Relaxed structures from a DFT study of F at the Σ11 (113)[1-10] symmetric tilt grain boundary in fcc Rh

They can include metastable forms and reference structures, such as a clean host or a free molecule. Learned potentials proposed many of the starting structures, and made any amorphous part.

A slab (FRh167), relaxed in r2SCAN with the first 21 atoms held:
168
Lattice="9.4061 4.4566 0 0 8.9132 0 0 0 39.15" pbc="T T F"
Rh 1.341 5.662 18.885
Rh 4.028 5.662 18.885
Rh 6.716 5.662 18.885
Rh 9.403 5.662 18.885
Rh 2.685 10.119 18.885
Rh 5.372 10.119 18.885
Rh 8.059 10.119 18.885
Rh 1.341 3.236 20.149
Rh 4.028 3.236 20.149
Rh 6.716 3.236 20.149
Rh 2.685 7.693 20.149
Rh 5.372 7.693 20.149
Rh 8.059 7.693 20.149
Rh 9.403 12.149 20.149
Rh 1.341 5.663 21.413
Rh 4.028 5.664 21.413
Rh 6.716 5.664 21.413
Rh 9.403 5.664 21.413
Rh 2.685 10.12 21.413
Rh 5.372 10.12 21.413
Rh 8.059 10.12 21.413
F 1.342 4.009 5.368
Rh 1.343 5.774 6.435
Rh 4.053 5.709 6.478
Rh 6.712 5.697 6.481
Rh 9.376 5.657 6.471
Rh 2.715 10.114 6.471
Rh 5.379 10.153 6.481
Rh 8.037 10.166 6.478
Rh 1.343 3.203 7.4
Rh 0.002 7.698 7.444
Rh 2.685 7.698 7.444
Rh 4.047 3.25 7.461
Rh 6.719 3.26 7.452
Rh 5.373 7.717 7.452
Rh 8.046 7.707 7.461
Rh 1.343 0.794 8.636
Rh 2.69 5.248 8.64
Rh 9.402 9.705 8.64
Rh 5.373 5.246 8.651
Rh 8.061 5.254 8.657
Rh 4.032 9.711 8.657
Rh 6.72 9.703 8.652
Rh 0.006 2.841 9.761
Rh 2.679 2.841 9.761
Rh 5.379 2.833 9.789
Rh 1.343 7.292 9.777
Rh 4.027 7.292 9.778
Rh 6.713 7.289 9.789
Rh 8.065 11.748 9.778
Rh 0.002 0.411 10.911
Rh 1.343 4.864 10.909
Rh 4.026 4.862 10.91
Rh 6.719 4.86 10.916
Rh 2.685 9.324 10.912
Rh 5.373 9.317 10.916
Rh 8.066 9.319 10.91
Rh 1.342 2.436 12.046
Rh 4.029 2.433 12.055
Rh 0 6.891 12.053
Rh 2.684 6.89 12.053
Rh 5.372 6.887 12.052
Rh 8.061 6.889 12.055
Rh 6.718 11.344 12.052
Rh 2.684 4.458 13.217
Rh 5.37 4.457 13.217
Rh 8.061 4.458 13.217
Rh 1.341 8.915 13.216
Rh 4.027 8.914 13.217
Rh 6.718 8.914 13.217
Rh 9.404 8.914 13.217
Rh 2.684 2.026 14.35
Rh 9.404 6.482 14.35
Rh 1.341 6.482 14.352
Rh 4.028 6.482 14.351
Rh 6.715 6.481 14.352
Rh 5.373 10.938 14.352
Rh 8.06 10.939 14.352
Rh 1.341 4.047 15.504
Rh 4.028 4.048 15.504
Rh 6.716 4.048 15.505
Rh 2.685 8.505 15.504
Rh 5.372 8.504 15.505
Rh 8.06 8.505 15.504
Rh 9.403 12.961 15.504
Rh 1.341 1.623 16.643
Rh 2.684 6.08 16.642
Rh 5.373 6.079 16.642
Rh 8.06 6.08 16.642
Rh 4.028 10.536 16.642
Rh 6.715 10.536 16.641
Rh 9.404 10.536 16.643
Rh 2.684 3.644 17.821
Rh 5.371 3.643 17.822
Rh 1.341 8.101 17.821
Rh 4.028 8.1 17.821
Rh 6.716 8.1 17.821
Rh 9.403 8.1 17.821
Rh 8.059 12.556 17.82
Rh 2.683 3.645 22.472
Rh 5.37 3.646 22.475
Rh 1.34 8.101 22.472
Rh 4.028 8.101 22.472
Rh 6.715 8.103 22.475
Rh 9.402 8.102 22.472
Rh 8.057 12.558 22.472
Rh 1.34 1.626 23.656
Rh 2.685 6.081 23.655
Rh 5.375 6.084 23.658
Rh 8.059 6.083 23.657
Rh 4.027 10.54 23.657
Rh 6.711 10.54 23.658
Rh 9.401 10.538 23.654
Rh 1.34 4.051 24.797
Rh 4.029 4.053 24.796
Rh 6.714 4.052 24.794
Rh 2.684 8.508 24.795
Rh 5.371 8.509 24.794
Rh 8.057 8.51 24.796
Rh 9.401 12.965 24.794
Rh 2.68 2.028 25.938
Rh 1.34 6.484 25.932
Rh 4.027 6.483 25.931
Rh 6.72 6.486 25.947
Rh 9.404 6.485 25.938
Rh 5.364 10.943 25.947
Rh 8.058 10.94 25.931
Rh 2.683 4.46 27.095
Rh 5.372 4.461 27.099
Rh 8.062 4.458 27.093
Rh 1.34 8.918 27.096
Rh 4.024 8.916 27.093
Rh 6.713 8.918 27.099
Rh 9.402 8.917 27.095
Rh 1.34 2.44 28.248
Rh 4.028 2.436 28.238
Rh 2.683 6.889 28.232
Rh 5.37 6.89 28.244
Rh 8.059 6.892 28.238
Rh 6.716 11.347 28.244
Rh 9.404 11.346 28.232
Rh 1.341 4.862 29.384
Rh 4.028 4.857 29.37
Rh 6.718 4.854 29.366
Rh 9.404 4.875 29.362
Rh 2.683 9.332 29.363
Rh 5.368 9.31 29.366
Rh 8.059 9.313 29.369
Rh 5.356 2.821 30.506
Rh 1.34 7.269 30.515
Rh 4.017 7.282 30.496
Rh 6.732 7.277 30.506
Rh 8.07 11.738 30.495
Rh 0.037 2.836 30.558
Rh 2.645 2.835 30.559
Rh 1.34 0.793 31.641
Rh 2.69 5.265 31.649
Rh 9.398 9.721 31.65
Rh 5.383 5.291 31.697
Rh 8.075 5.293 31.689
Rh 6.705 9.748 31.697
Rh 4.013 9.751 31.689
Rh 4.072 3.284 32.658
Rh 6.73 3.279 32.663
Rh 2.693 7.718 32.678
Rh 5.355 7.736 32.663
Rh 8.013 7.739 32.658
Rh 9.392 12.173 32.678
